Relaxed structures: F-43m NbFeSb(100) on C2/m Ga2O3(100)

2 cells of NbFeSb(100) on 2 of Ga2O3(100), with [001] along [001]; the film is strained by +2.9% and −1.8% in the plane and −0.1% along its normal. The learned potential PET-MAD placed the film on the substrate, for up to three pairs of terminations. DFT then relaxed up to 6 Å on each side of the interface, with the rest of the substrate held and the rest of the film rigid, and the same atoms of each slab alone.

The interface (16 Fe, 32 Ga, 16 Nb, 48 O and 16 Sb atoms), relaxed in r2SCAN+rVV10:
128
Lattice="0 5.807 0 -6.0793 0 0 0 0 60.48" pbc="T T F"
O -4.562 1.219 6.909
O -1.522 1.219 6.909
O -4.56 4.522 6.927
O -1.52 4.522 6.927
Ga -3.042 5.777 7.186
Ga -0.002 5.777 7.186
Ga -4.56 2.866 7.787
Ga -1.52 2.866 7.787
O -3.04 2.854 8.849
O 0 2.854 8.849
O -3.04 5.8 9.077
O 0 5.8 9.077
Ga -4.559 5.769 10.091
Ga -1.52 5.769 10.091
Ga -3.042 2.958 10.797
Ga -0.002 2.958 10.797
O -4.561 4.153 10.932
O -1.522 4.153 10.932
O -4.561 1.573 11.002
O -1.521 1.573 11.002
O -3.04 2.749 12.821
O 0 2.749 12.821
O -3.04 0.141 12.909
O 0 0.141 12.909
Ga -4.559 1.353 12.989
Ga -1.52 1.353 12.989
Ga -3.04 4.341 13.796
Ga 0 4.341 13.796
O -4.559 4.299 14.835
O -1.52 4.299 14.835
O -4.559 1.485 14.919
O -1.52 1.485 14.919
Ga -3.04 1.442 15.958
Ga 0 1.442 15.958
Ga -4.559 4.431 16.766
Ga -1.52 4.431 16.766
O -3.04 5.643 16.846
O 0 5.643 16.846
O -3.04 3.035 16.934
O 0 3.035 16.934
O -4.559 4.206 18.762
O -1.52 4.206 18.762
O -4.559 1.599 18.85
O -1.52 1.599 18.85
Ga -3.04 2.811 18.93
Ga 0 2.811 18.93
Ga -4.559 5.799 19.738
Ga -1.52 5.799 19.738
O -3.04 5.756 20.777
O 0 5.756 20.777
O -3.04 2.943 20.86
O 0 2.943 20.86
Ga -4.559 2.9 21.899
Ga -1.52 2.9 21.899
Ga -3.04 0.081 22.707
Ga 0 0.081 22.707
O -4.559 1.293 22.787
O -1.52 1.293 22.787
O -4.559 4.492 22.875
O -1.52 4.492 22.875
O -6.073 5.663 24.704
O -3.039 5.659 24.7
O -6.074 3.054 24.776
O -3.036 3.066 24.771
Ga -4.56 4.263 24.869
Ga -1.512 4.263 24.866
Ga -3.039 1.457 25.635
Ga -6.072 1.453 25.666
O -4.545 1.433 26.685
O -1.525 1.419 26.67
O -4.566 4.374 26.806
O -1.511 4.394 26.797
Ga -3.035 4.362 27.83
Ga -0.003 4.362 27.85
Ga -1.582 1.436 28.585
Ga -4.476 1.47 28.609
O -6.071 0.171 28.739
O -0.035 2.745 28.733
O -3.002 2.762 28.75
O -3.052 0.143 28.768
Fe -6.047 1.437 30.442
Nb -1.447 2.925 31.713
Sb -4.487 2.952 31.653
Nb -4.594 5.785 31.708
Sb -1.554 5.759 31.66
Fe -3.016 1.458 33.154
Fe -6.059 4.353 33.192
Sb -4.531 0.006 34.636
Nb -4.533 2.909 34.631
Sb -1.502 2.9 34.639
Nb -1.499 5.804 34.633
Fe -6.056 1.453 36.106
Fe -3.016 4.356 36.106
Nb -4.536 0.001 37.582
Sb -1.496 0.001 37.582
Sb -4.536 2.905 37.582
Nb -1.496 2.905 37.582
Fe -3.016 1.453 39.058
Fe -6.056 4.356 39.058
Sb -4.536 0.001 40.533
Nb -1.496 0.001 40.533
Nb -4.536 2.905 40.533
Sb -1.496 2.905 40.533
Fe -6.056 1.453 42.009
Fe -3.016 4.356 42.009
Nb -4.536 0.001 43.484
Sb -1.496 0.001 43.484
Sb -4.536 2.905 43.484
Nb -1.496 2.905 43.484
Fe -3.016 1.453 44.96
Fe -6.056 4.356 44.96
Sb -4.536 0.001 46.435
Nb -1.496 0.001 46.435
Nb -4.536 2.905 46.435
Sb -1.496 2.905 46.435
Fe -6.056 1.453 47.911
Fe -3.016 4.356 47.911
Sb -4.541 2.915 49.346
Sb -1.496 5.803 49.344
Nb -4.543 0.01 49.43
Nb -1.494 2.903 49.432
Fe -3.017 1.455 50.823
Fe -6.059 4.361 50.858
Nb -4.38 3.04 52.198
Nb -1.663 5.679 52.193
Sb -4.692 0.168 52.514
Sb -1.346 2.751 52.514
Fe -3.019 4.359 53.506

The strained slab of F-43m NbFeSb(100) alone (16 Fe, 16 Nb and 16 Sb atoms), relaxed in r2SCAN+rVV10:
48
Lattice="0 5.807 0 -6.0793 0 0 0 0 36" pbc="T T F"
Fe -6.038 1.446 6.564
Sb -4.381 3.048 7.543
Sb -1.618 5.653 7.543
Nb -4.674 0.101 7.794
Nb -1.325 2.793 7.795
Fe -2.999 1.447 9.157
Fe -6.04 4.35 9.19
Nb -4.524 2.894 10.584
Nb -1.476 5.806 10.584
Sb -1.493 2.9 10.664
Sb -4.506 5.801 10.663
Fe -6.04 1.446 12.097
Fe -3 4.349 12.097
Sb -4.52 2.898 13.573
Nb -1.48 2.898 13.573
Nb -4.52 5.801 13.573
Sb -1.48 5.801 13.573
Fe -3 1.446 15.049
Fe -6.04 4.349 15.049
Nb -4.52 2.898 16.524
Sb -1.48 2.898 16.524
Sb -4.52 5.801 16.524
Nb -1.48 5.801 16.524
Fe -6.04 1.446 18
Fe -3 4.349 18
Sb -4.52 2.898 19.475
Nb -1.48 2.898 19.475
Nb -4.52 5.801 19.475
Sb -1.48 5.801 19.475
Fe -3 1.446 20.951
Fe -6.04 4.349 20.951
Nb -4.52 2.898 22.426
Sb -1.48 2.898 22.426
Sb -4.52 5.801 22.426
Nb -1.48 5.801 22.426
Fe -6.04 1.446 23.902
Fe -3 4.349 23.902
Sb -4.525 2.908 25.337
Sb -1.481 5.797 25.335
Nb -4.528 0.003 25.421
Nb -1.479 2.896 25.423
Fe -3.001 1.448 26.814
Fe -6.043 4.354 26.849
Nb -4.364 3.033 28.189
Nb -1.648 5.672 28.184
Sb -4.676 0.162 28.505
Sb -1.33 2.744 28.505
Fe -3.004 4.352 29.497
